Relaxed structures from a DFT study of one NO molecule in organosilicate glass (SiCOH) with two methyl groups to three Si (modelled as Si27C18O45H54)

They can include metastable forms, forms that only their symmetry keeps from distorting, and reference structures, such as a clean host or a free molecule. Many lattices were held, and may come from another functional. Learned potentials proposed many of the starting structures, and made any amorphous part.

A cell of the film with one added NO (18 C, 54 H, 1 N, 46 O and 27 Si atoms, net moment 1 μB), relaxed in r2SCAN+rVV10:
146
Lattice="12.579 0.0609 0.2249 0.062 11.8359 0.0011 0.2299 -0.0009 12.4264" pbc="T T T"
O 0.972 9.692 0.142
O 8.206 11.208 0.306
O 11.982 0.101 0.435
H 2.948 4.252 0.382
H 7.384 8.205 0.354
C 6.529 8.886 0.417
Si 2.512 9.224 0.354
Si 4.383 11.763 0.501
H 9.031 5.947 0.675
O 3.399 10.518 0.762
Si 2.207 2 1.018
H 5.754 8.405 1.022
O 3.665 1.29 1.075
H 6.018 6.167 1.145
Si 12.345 10.509 1.142
H 11.623 3 1.226
C 2.381 3.812 1.208
C 10.87 9.434 1.15
Si 7.04 10.482 1.183
H 1.399 4.295 1.254
H 5.545 4.47 1.328
H 10.661 6.244 1.297
O 5.78 11.515 1.268
H 2.175 7.029 1.44
H 9.909 4.657 1.511
C 9.716 5.733 1.503
H 9.989 9.977 1.497
H 4.386 5.755 1.688
C 2.615 7.993 1.72
C 5.438 5.472 1.758
H 11.029 8.566 1.798
H 3.646 7.82 2.041
H 2.909 4.027 2.141
O 1.25 1.428 2.188
O 0.258 10.813 2.442
H 9.041 1.865 2.501
H 2.067 8.374 2.59
O 7.627 10.255 2.681
O 8.521 7.796 3.047
Si 0.463 0.405 3.149
Si 8.991 6.245 3.112
O 7.694 5.306 3.447
Si 6.064 5.444 3.484
C 8.863 1.71 3.571
H 8.454 0.702 3.687
O 11.642 1.165 3.773
Si 8.221 9.223 3.785
H 10.541 10.061 3.846
H 8.104 2.433 3.888
H 2.807 5.392 3.857
H 1.055 5.37 4.155
O 5.435 4.176 4.28
O 10.075 6.059 4.324
O 5.683 6.798 4.324
O 1.374 0.136 4.461
Si 10.428 1.958 4.493
O 10.817 3.547 4.551
C 2.038 5.416 4.633
C 9.748 9.868 4.573
O 7.071 8.965 4.923
H 4.98 1.292 5.115
H 2.125 6.384 5.141
H 9.568 10.785 5.141
O 1.949 2.594 5.187
H 10.114 9.107 5.273
Si 10.341 4.861 5.381
H 6.661 1.658 5.537
Si 6.401 7.623 5.527
Si 1.603 1.11 5.729
C 5.617 1.826 5.825
Si 5.289 3.627 5.818
Si 2.267 4.058 5.851
O 10.327 1.45 6.047
O 8.988 4.513 6.208
O 7.564 6.713 6.201
O 3.805 4.021 6.391
O 11.518 5.303 6.412
H 7.387 11.095 6.441
O 0.261 1.106 6.612
H 0.181 7.905 6.642
O 2.796 0.565 6.665
O 5.313 7.981 6.655
H 5.472 1.385 6.814
O 6.379 4.4 6.752
H 11.671 9.357 6.845
Si 7.736 5.265 6.939
O 1.231 4.245 7.106
O 4.1 10.2 7.241
Si 11.359 1.582 7.29
H 8.787 10.435 7.304
C 7.992 11.186 7.349
H 8.4 0.337 7.351
C 12.128 8.602 7.495
Si 12.227 4.522 7.672
O 11.433 3.102 7.837
O 1.54 10.43 7.806
Si 2.945 11.205 7.751
H 11.324 7.979 7.896
Si 4.88 8.934 7.878
O 10.849 0.565 8.432
Si 0.518 9.419 8.56
C 8.076 5.496 8.727
O 6.16 9.482 8.707
H 4.146 2.894 8.845
Si 6.941 10.917 8.819
O 5.815 0.313 8.947
H 8.939 6.153 8.862
O 3.917 8.104 8.861
H 8.291 4.543 9.221
H 7.223 5.964 9.23
O 3.296 11.78 9.222
C 12.072 5.421 9.263
H 12.573 6.391 9.26
H 2.506 5.466 9.428
H 11.022 5.562 9.536
O 1.359 8.398 9.506
N 9.439 8.676 9.609
O 12.1 10.366 9.718
Si 4.527 0.706 9.867
C 4.268 2.523 9.869
Si 11.43 11.827 9.858
H 12.538 4.809 10.043
Si 2.805 7.84 10.014
H 7.991 2.099 10.124
O 7.787 10.847 10.208
H 5.11 3.058 10.321
C 2.724 6.032 10.339
O 12.446 1.059 10.443
H 3.356 2.772 10.42
O 9.482 8.116 10.631
H 3.691 5.686 10.721
O 10.179 11.713 10.858
H 1.959 5.79 11.085
C 7.961 1.719 11.151
Si 8.609 11.807 11.234
O 4.814 0.095 11.342
O 3.264 8.636 11.357
H 6.931 1.794 11.512
H 8.578 2.373 11.775
H 6.363 9.034 11.833
Si 12.7 1.394 12.017
O 1.717 1.604 12.022
H 12.012 3.775 12.065
H 10.655 2.688 12.387
C 11.721 2.851 12.574
H 10.891 9.078 12.563

A cell of the film with one added NO (18 C, 54 H, 1 N, 46 O and 27 Si atoms, net moment 1 μB), relaxed in r2SCAN+rVV10:
146
Lattice="12.579 0.0609 0.2249 0.062 11.8359 0.0011 0.2299 -0.0009 12.4264" pbc="T T T"
O 0.978 9.711 0.131
O 8.207 11.171 0.322
O 11.96 0.096 0.449
H 2.937 4.231 0.399
H 7.352 8.171 0.406
Si 2.505 9.213 0.363
C 6.506 8.866 0.454
Si 4.383 11.741 0.514
H 9.045 5.987 0.686
O 3.413 10.487 0.786
Si 2.199 1.977 1.031
O 3.657 1.267 1.083
H 5.72 8.405 1.061
C 10.879 9.4 1.138
Si 12.338 10.499 1.14
H 11.604 2.986 1.245
C 2.376 3.789 1.226
H 6.002 6.16 1.159
Si 7.035 10.462 1.205
H 1.394 4.271 1.28
H 5.53 4.461 1.338
H 10.68 6.194 1.331
O 5.784 11.509 1.28
H 2.122 7.019 1.436
H 9.856 4.638 1.497
C 9.71 5.721 1.515
H 9.987 9.928 1.48
H 4.373 5.746 1.708
C 2.568 7.976 1.727
C 5.425 5.462 1.772
H 11.05 8.537 1.788
H 3.592 7.79 2.064
O 1.244 1.401 2.2
H 2.909 4 2.157
O 0.245 10.789 2.444
H 9.044 1.838 2.508
H 2.01 8.361 2.588
O 7.621 10.237 2.704
Si 8.989 6.226 3.127
O 8.524 7.78 3.068
Si 0.455 0.378 3.157
O 7.688 5.29 3.454
Si 6.058 5.429 3.496
C 8.858 1.688 3.579
H 8.443 0.683 3.694
O 11.636 1.139 3.784
Si 8.221 9.206 3.806
H 10.535 10.053 3.847
H 8.102 2.417 3.888
H 2.798 5.365 3.871
H 1.044 5.332 4.162
O 5.429 4.16 4.29
O 10.07 6.03 4.341
O 5.681 6.784 4.338
O 1.364 0.103 4.468
Si 10.421 1.93 4.506
O 10.813 3.518 4.571
C 2.026 5.383 4.644
C 9.751 9.854 4.584
O 7.074 8.945 4.947
H 4.963 1.273 5.119
O 1.946 2.56 5.194
H 2.103 6.351 5.153
H 9.576 10.768 5.156
H 10.129 9.092 5.275
Si 10.334 4.832 5.399
H 6.649 1.629 5.528
Si 6.401 7.601 5.545
Si 1.597 1.077 5.736
C 5.609 1.802 5.825
Si 5.283 3.604 5.825
Si 2.259 4.024 5.86
O 10.319 1.415 6.058
O 8.979 4.484 6.222
O 7.562 6.688 6.215
O 3.797 3.992 6.399
O 11.509 5.273 6.432
H 7.386 11.059 6.457
O 0.255 1.076 6.618
O 2.787 0.529 6.672
O 5.313 7.957 6.675
H 5.468 1.359 6.814
O 6.37 4.376 6.763
H 12.709 7.954 6.896
H 11.625 9.35 6.904
Si 7.728 5.238 6.953
O 1.223 4.206 7.115
Si 11.353 1.547 7.3
O 4.088 10.167 7.262
H 8.781 10.399 7.327
H 8.398 0.302 7.366
C 7.988 11.152 7.367
C 12.092 8.589 7.54
Si 12.22 4.486 7.686
O 11.424 3.067 7.849
O 1.528 10.404 7.828
Si 2.934 11.177 7.766
Si 4.873 8.905 7.899
H 11.293 7.968 7.955
O 10.85 0.525 8.441
Si 0.508 9.397 8.591
C 8.066 5.467 8.742
O 6.149 9.458 8.73
Si 6.934 10.891 8.836
H 4.153 2.877 8.866
H 8.936 6.113 8.879
O 3.913 8.068 8.879
O 5.81 0.289 8.96
H 8.266 4.512 9.238
H 7.217 5.946 9.242
O 3.288 11.761 9.232
C 12.073 5.383 9.279
H 12.58 6.35 9.276
H 2.506 5.436 9.463
O 1.355 8.369 9.524
H 11.024 5.532 9.553
N 9.382 8.654 9.692
O 12.106 10.351 9.761
Si 4.521 0.682 9.879
C 4.268 2.501 9.889
Si 11.425 11.809 9.878
Si 2.801 7.813 10.034
H 12.535 4.767 10.058
H 7.981 2.085 10.165
O 7.78 10.826 10.225
H 5.11 3.029 10.348
H 3.354 2.75 10.437
C 2.719 6.008 10.372
O 12.432 1.054 10.457
O 9.373 8.044 10.687
H 3.683 5.665 10.762
O 10.17 11.702 10.872
H 1.949 5.772 11.114
C 7.945 1.692 11.187
Si 8.602 11.783 11.254
O 4.806 0.066 11.354
O 3.263 8.618 11.371
H 6.912 1.759 11.542
H 8.554 2.342 11.824
H 6.348 9.006 11.866
Si 12.686 1.387 12.031
O 1.705 1.588 12.035
H 12.026 3.776 12.096
H 10.652 2.702 12.384
C 11.717 2.85 12.589
H 10.913 9.037 12.55

A cell of the film with one added NO (18 C, 54 H, 1 N, 46 O and 27 Si atoms, net moment 1 μB), relaxed in r2SCAN+rVV10:
146
Lattice="12.579 0.0609 0.2249 0.062 11.8359 0.0011 0.2299 -0.0009 12.4264" pbc="T T T"
O 0.986 9.824 0.084
Si 2.498 9.28 0.317
O 8.215 11.168 0.295
O 11.922 0.168 0.434
H 2.93 4.276 0.376
H 7.328 8.194 0.423
C 6.486 8.893 0.484
Si 4.389 11.781 0.488
H 9.648 6.434 0.735
O 3.432 10.521 0.782
O 3.656 1.312 1.037
Si 2.191 2.009 0.983
H 5.792 6.202 1.126
H 5.713 8.442 1.117
C 10.892 9.434 1.069
Si 12.326 10.566 1.102
H 11.574 3.045 1.158
C 2.334 3.824 1.172
H 1.341 4.286 1.172
Si 7.033 10.501 1.195
O 5.796 11.565 1.248
H 5.416 4.486 1.345
H 2.059 7.069 1.335
H 9.95 4.82 1.421
H 9.987 9.932 1.417
C 10.007 5.894 1.615
H 11.064 6.146 1.746
C 2.521 8.01 1.651
H 11.08 8.56 1.699
C 5.324 5.479 1.798
H 4.262 5.718 1.867
H 3.541 7.795 1.984
H 2.809 4.049 2.13
O 1.248 1.434 2.162
O 0.21 10.844 2.417
H 9.043 1.984 2.493
H 1.97 8.384 2.522
O 7.616 10.311 2.7
Si 0.444 0.431 3.126
Si 9.062 6.334 3.131
O 8.577 7.879 3.068
O 7.741 5.385 3.308
Si 6.11 5.485 3.452
H 8.468 0.767 3.631
C 8.865 1.783 3.557
O 11.641 1.222 3.755
H 2.81 5.421 3.849
Si 8.239 9.297 3.804
H 10.532 10.177 3.813
H 8.098 2.485 3.9
H 1.054 5.342 4.115
O 5.563 4.219 4.311
O 5.734 6.851 4.274
O 1.354 0.148 4.434
O 10.052 6.127 4.416
Si 10.43 2.014 4.483
O 10.821 3.605 4.553
C 2.027 5.418 4.612
C 9.764 9.975 4.565
O 7.1 9.011 4.946
H 5.019 1.334 5.121
H 2.073 6.387 5.122
H 9.587 10.891 5.134
O 1.964 2.598 5.173
H 10.164 9.222 5.254
Si 10.339 4.893 5.42
Si 6.419 7.654 5.507
H 6.695 1.681 5.576
Si 1.603 1.114 5.706
C 5.649 1.86 5.845
Si 5.331 3.664 5.833
Si 2.278 4.064 5.831
O 10.332 1.493 6.034
O 8.98 4.516 6.226
O 7.573 6.728 6.173
O 3.824 4.05 6.349
H 7.409 11.1 6.439
O 11.517 5.317 6.453
O 2.795 0.553 6.632
O 0.264 1.117 6.594
O 5.308 7.976 6.624
H 5.479 1.417 6.829
O 6.38 4.434 6.818
H 11.695 9.344 6.804
Si 7.742 5.301 6.947
H 12.713 7.902 6.888
O 1.249 4.247 7.093
O 4.094 10.191 7.217
Si 11.365 1.596 7.279
H 8.8 10.408 7.289
H 8.43 0.311 7.376
C 8.012 11.165 7.351
C 12.111 8.593 7.485
Si 12.251 4.524 7.69
Si 2.942 11.202 7.726
O 1.534 10.43 7.793
O 11.454 3.105 7.85
H 11.276 8.029 7.912
Si 4.872 8.924 7.851
O 10.846 0.565 8.405
Si 0.51 9.415 8.538
C 8.114 5.575 8.721
O 6.156 9.459 8.679
H 4.185 2.891 8.827
H 8.947 6.274 8.849
O 3.906 8.094 8.833
Si 6.954 10.881 8.813
O 5.835 0.284 8.943
H 8.389 4.619 9.181
H 7.246 5.984 9.248
O 3.305 11.785 9.19
C 12.117 5.415 9.285
H 12.599 6.395 9.272
H 2.535 5.471 9.485
O 1.352 8.397 9.487
H 11.071 5.537 9.58
O 12.08 10.357 9.688
Si 4.541 0.693 9.845
C 4.302 2.514 9.85
Si 11.422 11.822 9.832
Si 2.804 7.862 10.002
H 7.997 2.08 10.139
H 12.611 4.813 10.056
O 7.8 10.785 10.198
H 5.148 3.038 10.306
O 12.441 1.049 10.417
H 3.391 2.771 10.4
C 2.737 6.065 10.383
H 3.703 5.74 10.786
O 10.175 11.703 10.834
H 1.965 5.838 11.126
C 7.951 1.669 11.154
Si 8.606 11.762 11.219
O 4.802 0.08 11.324
O 3.26 8.705 11.318
H 6.921 1.75 11.512
N 8.771 4.992 11.538
H 8.572 2.295 11.802
H 6.306 9.019 11.902
Si 12.676 1.427 11.983
O 1.698 1.606 11.993
H 12.061 3.833 12.017
O 7.703 4.959 12.007
H 10.658 2.789 12.258
C 11.718 2.913 12.499
H 10.942 9.091 12.47

A cell of the film (18 C, 54 H, 45 O and 27 Si atoms), relaxed in r2SCAN+rVV10:
144
Lattice="12.579 0.0609 0.2249 0.062 11.8359 0.0011 0.2299 -0.0009 12.4264" pbc="T T T"
O 0.968 9.674 0.13
H 7.38 8.235 0.292
Si 2.515 9.233 0.348
O 8.195 11.23 0.296
O 12.011 0.106 0.379
H 2.95 4.291 0.405
C 6.518 8.904 0.391
Si 4.373 11.777 0.483
H 9.057 5.948 0.689
O 3.376 10.543 0.755
O 3.663 1.316 1.038
Si 2.205 2.027 0.992
H 5.768 8.403 1.011
C 10.85 9.458 1.086
Si 12.34 10.518 1.101
H 11.612 2.989 1.244
C 2.375 3.836 1.216
H 6.036 6.148 1.157
Si 7.029 10.495 1.166
H 1.391 4.314 1.255
H 5.558 4.451 1.337
H 10.688 6.242 1.313
O 5.766 11.526 1.256
H 2.192 7.04 1.439
H 9.972 10.009 1.425
H 9.93 4.659 1.532
C 9.74 5.736 1.519
H 4.407 5.74 1.709
C 2.632 8.005 1.715
H 10.992 8.586 1.731
C 5.457 5.452 1.771
H 3.666 7.833 2.027
O 1.244 1.431 2.147
H 2.888 4.038 2.16
O 0.229 10.827 2.407
H 9.043 1.893 2.478
H 2.09 8.385 2.588
O 7.613 10.256 2.663
O 8.524 7.801 3.042
Si 0.455 0.417 3.113
Si 9.009 6.255 3.122
C 8.863 1.721 3.547
O 7.721 5.305 3.46
Si 6.09 5.427 3.495
H 8.463 0.707 3.646
O 11.645 1.192 3.747
Si 8.21 9.23 3.771
H 10.519 10.084 3.81
H 8.096 2.433 3.87
H 2.876 5.401 3.887
H 1.12 5.375 4.16
O 5.477 4.155 4.296
O 10.09 6.083 4.34
O 5.693 6.781 4.327
O 1.375 0.141 4.417
Si 10.424 1.971 4.474
O 10.801 3.563 4.542
C 9.737 9.888 4.548
C 2.096 5.415 4.653
O 7.058 8.967 4.906
H 5.037 1.279 5.15
H 9.559 10.805 5.115
O 1.976 2.587 5.175
H 2.175 6.375 5.174
H 10.119 9.132 5.245
Si 10.364 4.879 5.388
Si 6.403 7.623 5.523
H 6.719 1.645 5.569
Si 1.612 1.1 5.696
Si 5.337 3.615 5.838
C 5.677 1.817 5.857
Si 2.308 4.041 5.856
O 10.328 1.451 6.024
O 7.58 6.733 6.198
O 9.029 4.553 6.253
O 3.844 3.989 6.402
O 11.574 5.298 6.389
H 7.392 11.045 6.436
O 2.797 0.535 6.628
O 0.266 1.094 6.573
O 5.313 7.969 6.654
H 5.531 1.381 6.847
O 6.417 4.41 6.766
H 12.642 7.932 6.945
H 11.626 9.377 6.894
Si 7.76 5.297 6.959
O 1.268 4.223 7.109
O 4.092 10.178 7.239
H 8.428 0.266 7.344
Si 11.369 1.577 7.262
H 8.778 10.358 7.297
C 7.999 11.126 7.343
C 12.06 8.623 7.562
Si 12.262 4.511 7.657
Si 2.939 11.194 7.735
O 11.456 3.096 7.808
O 1.53 10.425 7.807
Si 4.871 8.914 7.88
H 11.237 8.062 8.014
O 10.86 0.561 8.406
Si 0.505 9.436 8.586
O 6.147 9.457 8.718
H 4.165 2.888 8.822
C 8.062 5.572 8.751
Si 6.949 10.881 8.82
O 5.83 0.285 8.937
H 8.857 6.31 8.9
O 3.902 8.08 8.854
C 12.086 5.41 9.245
H 7.157 5.958 9.233
O 3.299 11.791 9.195
H 8.352 4.646 9.259
H 12.596 6.376 9.252
H 2.49 5.463 9.464
H 11.032 5.565 9.491
O 1.352 8.411 9.522
Si 4.539 0.698 9.844
C 4.302 2.519 9.845
O 12.113 10.406 9.753
Si 11.43 11.865 9.852
H 12.527 4.794 10.036
Si 2.797 7.843 10.021
H 7.946 2.094 10.094
O 7.809 10.822 10.197
H 5.157 3.045 10.281
O 12.432 1.122 10.417
H 3.402 2.779 10.41
C 2.703 6.04 10.37
H 3.666 5.695 10.764
O 10.174 11.763 10.846
C 7.926 1.717 11.122
H 1.931 5.812 11.112
Si 8.599 11.814 11.216
O 4.808 0.085 11.323
O 3.277 8.65 11.351
H 6.899 1.786 11.492
H 8.542 2.379 11.74
H 6.322 9.06 11.82
Si 12.7 1.431 11.994
O 1.714 1.661 11.988
H 11.971 3.798 12.098
H 10.638 2.679 12.411
H 10.883 9.109 12.493
C 11.702 2.859 12.591

A cell of the film with one added NO (18 C, 54 H, 1 N, 46 O and 27 Si atoms, net moment 1 μB), relaxed in r2SCAN+rVV10:
146
Lattice="12.1381 -0.1756 0.0355 -0.1779 12.2876 0.3125 0.0369 0.3095 12.2571" pbc="T T T"
H 10.823 5.113 0.311
C 4.427 10.595 0.545
H 9.272 3.146 0.618
H 3.969 9.599 0.592
O 1.916 11.817 0.679
C 9.831 2.228 0.809
H 9.113 1.418 0.975
Si 10.651 9.307 0.998
H 5.431 10.534 0.973
O 4.121 1.04 1.056
O 7.114 4.537 1.096
O 4.666 6.838 1.22
Si 5.521 1.798 1.274
H 12.018 4.303 1.321
C 11.349 5.165 1.268
O 11.708 10.525 1.273
Si 0.141 6.906 1.429
H 8.278 8.871 1.377
H 8.606 10.612 1.354
Si 3.35 11.807 1.413
H 10.387 2.368 1.742
O 11.233 7.955 1.67
C 8.99 9.643 1.69
O 6.646 0.728 1.765
H 10.602 5.074 2.064
O 5.437 2.986 2.383
Si 6.54 4.188 2.601
O 1.079 6.763 2.746
Si 4.963 6.809 2.8
H 8.999 9.656 2.783
O 3.154 11.471 2.991
O 5.768 5.476 3.21
O 5.867 8.099 3.191
O 6.433 10.668 3.225
O 8.649 0.028 3.305
H 8.473 2.858 3.34
O 2.178 9.074 3.362
Si 6.869 12.219 3.427
O 3.576 6.835 3.625
H 11.525 12.081 3.569
C 7.897 3.702 3.731
Si 2.105 7.496 3.742
H 8.58 4.544 3.89
H 1.549 1.159 3.957
H 11.027 10.444 3.985
H 0.193 2.29 4.069
Si 5.886 9.424 4.108
Si 2.951 10.303 4.08
H 1.855 2.879 4.218
H 10.873 6.011 4.339
O 6.302 0.55 4.41
C 11.098 11.467 4.366
C 1.184 2.052 4.472
O 4.388 9.764 4.614
H 7.499 3.407 4.707
H 10.773 7.734 4.723
Si 9.456 12.068 4.906
C 10.884 6.735 5.159
H 11.802 11.447 5.204
O 1.592 7.345 5.259
O 9.7 1.199 5.388
O 6.831 9.219 5.399
O 2.141 10.84 5.362
H 10.012 6.546 5.793
O 4.215 0.115 5.947
O 8.778 10.939 5.864
Si 5.807 0.377 5.96
H 10.124 4.173 6.059
Si 0.306 6.798 6.095
O 6.843 6.028 6.21
Si 1.131 1.832 6.311
H 5.676 2.764 6.464
O 0.625 5.252 6.499
Si 7.485 10.218 6.526
H 3.729 5.531 6.679
Si 2.691 11.607 6.706
O 1.755 0.417 6.806
Si 10.162 1.85 6.809
C 6.144 1.894 6.938
C 9.698 3.626 6.905
H 8.617 3.789 6.912
O 6.385 11.362 6.914
O 11.766 1.7 6.958
O 1.991 3.031 7.005
H 7.213 2.078 7.055
N 6.575 6.045 7.345
O 0.196 7.715 7.426
Si 1.671 4.532 7.529
H 8.727 8.474 7.632
C 3.251 5.471 7.663
H 10.118 4.055 7.822
H 3.729 9.669 7.77
H 5.71 1.789 7.939
O 9.425 1.007 7.987
H 3.086 6.493 8.021
C 7.971 9.195 7.962
C 3.006 10.431 8.077
H 7.11 8.638 8.339
H 3.946 4.978 8.354
H 2.083 9.93 8.379
H 8.402 9.781 8.777
O 0.877 4.435 8.946
H 9.735 6.894 9.009
Si -0.083 7.895 9.007
H 3.405 10.95 8.955
O 11.782 9.31 9.275
Si 9.453 0.383 9.479
H 7.201 4.202 9.588
H 10.854 5.643 9.583
C 10.624 6.712 9.623
H 6.988 11.784 9.626
O 10.117 11.275 9.745
O 1.28 7.485 9.794
H 2.114 1.764 10.014
H 6.327 7.682 10.107
H 7.204 1.01 10.237
H 3.371 3.007 10.157
H 8.142 5.433 10.435
Si 11.235 10.319 10.4
C 7.556 12.356 10.368
O 10.204 1.423 10.47
Si 1.15 3.972 10.48
C 7.712 4.432 10.531
C 2.422 2.653 10.577
H 8.532 3.717 10.647
H 10.367 6.978 10.655
O 0.302 11.398 10.991
O 11.855 3.348 11.14
Si 1.875 6.889 11.169
O 3.453 7.216 11.182
C 6.199 7.928 11.166
H 5.965 8.993 11.243
O 1.641 5.296 11.295
H 7.554 11.792 11.309
H 2.614 2.357 11.612
O 5.217 5.297 11.624
O 10.584 9.456 11.624
Si 11.017 2.079 11.708
H 7.158 7.754 11.667
H 4.55 11.177 11.744
Si 6.514 4.348 11.918
Si 4.872 6.875 11.883
O 6.02 2.796 12.13
O 12.087 1.007 12.294
O 1.13 7.599 12.419
Si 0.423 12.003 12.502

A cell of the film with one added NO (18 C, 54 H, 1 N, 46 O and 27 Si atoms, net moment 1 μB), relaxed in r2SCAN+rVV10:
146
Lattice="12.1381 -0.1756 0.0355 -0.1779 12.2876 0.3125 0.0369 0.3095 12.2571" pbc="T T T"
H 10.805 5.106 0.325
H 9.26 3.132 0.623
H 3.955 9.582 0.609
C 4.415 10.577 0.56
O 1.905 11.804 0.71
C 9.825 2.217 0.817
H 9.11 1.404 0.987
Si 10.636 9.3 0.999
H 5.42 10.514 0.984
O 4.118 1.025 1.061
O 7.125 4.513 1.082
O 4.701 6.873 1.203
Si 5.522 1.78 1.269
H 12.006 4.295 1.33
C 11.337 5.157 1.28
O 11.69 10.519 1.28
H 8.582 10.594 1.345
Si 0.128 6.9 1.435
H 8.266 8.851 1.394
Si 3.345 11.793 1.431
H 10.381 2.364 1.749
O 11.218 7.948 1.67
C 8.974 9.633 1.691
O 6.643 0.704 1.758
H 10.594 5.066 2.08
O 5.447 2.967 2.378
Si 6.543 4.177 2.588
O 1.068 6.766 2.75
Si 4.972 6.811 2.788
H 8.99 9.659 2.784
O 3.165 11.464 3.014
O 5.759 5.464 3.176
O 5.88 8.089 3.208
O 8.652 0.03 3.302
O 6.439 10.66 3.254
H 8.482 2.87 3.359
O 2.174 9.073 3.373
Si 6.871 12.214 3.43
O 3.575 6.833 3.595
H 11.533 12.095 3.572
C 7.894 3.713 3.734
Si 2.106 7.492 3.739
H 8.566 4.563 3.894
H 1.563 1.161 3.963
H 11.04 10.454 3.976
H 0.217 2.305 4.07
Si 5.889 9.411 4.128
Si 2.955 10.293 4.098
H 1.883 2.878 4.229
H 10.875 6.003 4.348
O 6.305 0.563 4.405
C 11.105 11.475 4.364
C 1.204 2.057 4.478
O 4.39 9.744 4.63
H 7.487 3.42 4.708
H 10.784 7.728 4.724
Si 9.46 12.068 4.901
C 10.893 6.731 5.165
H 11.806 11.453 5.205
O 1.606 7.328 5.259
O 9.7 1.197 5.389
O 6.83 9.207 5.427
O 2.149 10.826 5.385
H 10.02 6.549 5.802
O 4.22 0.118 5.943
O 8.783 10.932 5.852
Si 5.81 0.387 5.954
N 6.695 6.387 6.039
H 10.126 4.168 6.05
Si 0.317 6.792 6.098
Si 1.14 1.833 6.316
H 5.666 2.772 6.473
O 0.631 5.248 6.51
Si 7.493 10.226 6.534
H 3.755 5.532 6.728
Si 2.701 11.609 6.718
O 1.762 0.418 6.812
Si 10.168 1.848 6.808
C 6.147 1.902 6.934
C 9.708 3.626 6.903
H 8.628 3.794 6.924
O 6.393 11.374 6.907
O 11.771 1.697 6.954
H 7.218 2.091 7.037
O 1.997 3.03 7.017
O 6.837 6.206 7.183
O 0.21 7.717 7.426
Si 1.674 4.53 7.543
C 3.249 5.475 7.698
H 8.67 8.445 7.662
H 10.143 4.057 7.812
H 3.772 9.707 7.822
H 5.729 1.788 7.941
O 9.431 1.006 7.988
H 3.067 6.498 8.044
C 7.983 9.234 7.988
C 3.028 10.458 8.108
H 3.931 4.995 8.41
H 7.111 8.76 8.446
H 2.114 9.942 8.411
H 8.495 9.831 8.745
O 0.87 4.424 8.955
H 9.741 6.868 8.967
Si -0.083 7.889 9.004
H 3.406 11.004 8.98
O 11.788 9.305 9.281
Si 9.457 0.379 9.479
H 7.161 4.193 9.572
H 10.857 5.64 9.591
C 10.616 6.708 9.606
H 6.996 11.767 9.613
O 10.134 11.278 9.744
O 1.272 7.469 9.8
H 2.098 1.748 10.02
H 6.299 7.593 10.046
H 7.204 0.991 10.23
H 3.359 2.987 10.161
H 8.116 5.422 10.408
Si 11.241 10.313 10.405
C 7.559 12.338 10.359
O 10.193 1.42 10.477
Si 1.142 3.959 10.488
C 7.685 4.421 10.507
C 2.41 2.635 10.583
H 8.506 3.705 10.61
H 10.334 6.99 10.626
O 0.31 11.384 11.006
O 11.846 3.34 11.148
C 6.176 7.899 11.09
H 5.92 8.962 11.107
Si 1.862 6.875 11.176
O 3.44 7.201 11.192
O 1.632 5.282 11.305
H 7.557 11.772 11.297
H 2.603 2.338 11.618
O 5.205 5.283 11.642
H 7.144 7.775 11.589
O 10.575 9.454 11.624
Si 11.009 2.071 11.716
H 4.536 11.159 11.759
Si 6.505 4.331 11.911
Si 4.87 6.868 11.871
O 6.015 2.779 12.123
O 12.082 0.998 12.296
O 1.114 7.588 12.422
Si 0.416 11.993 12.516
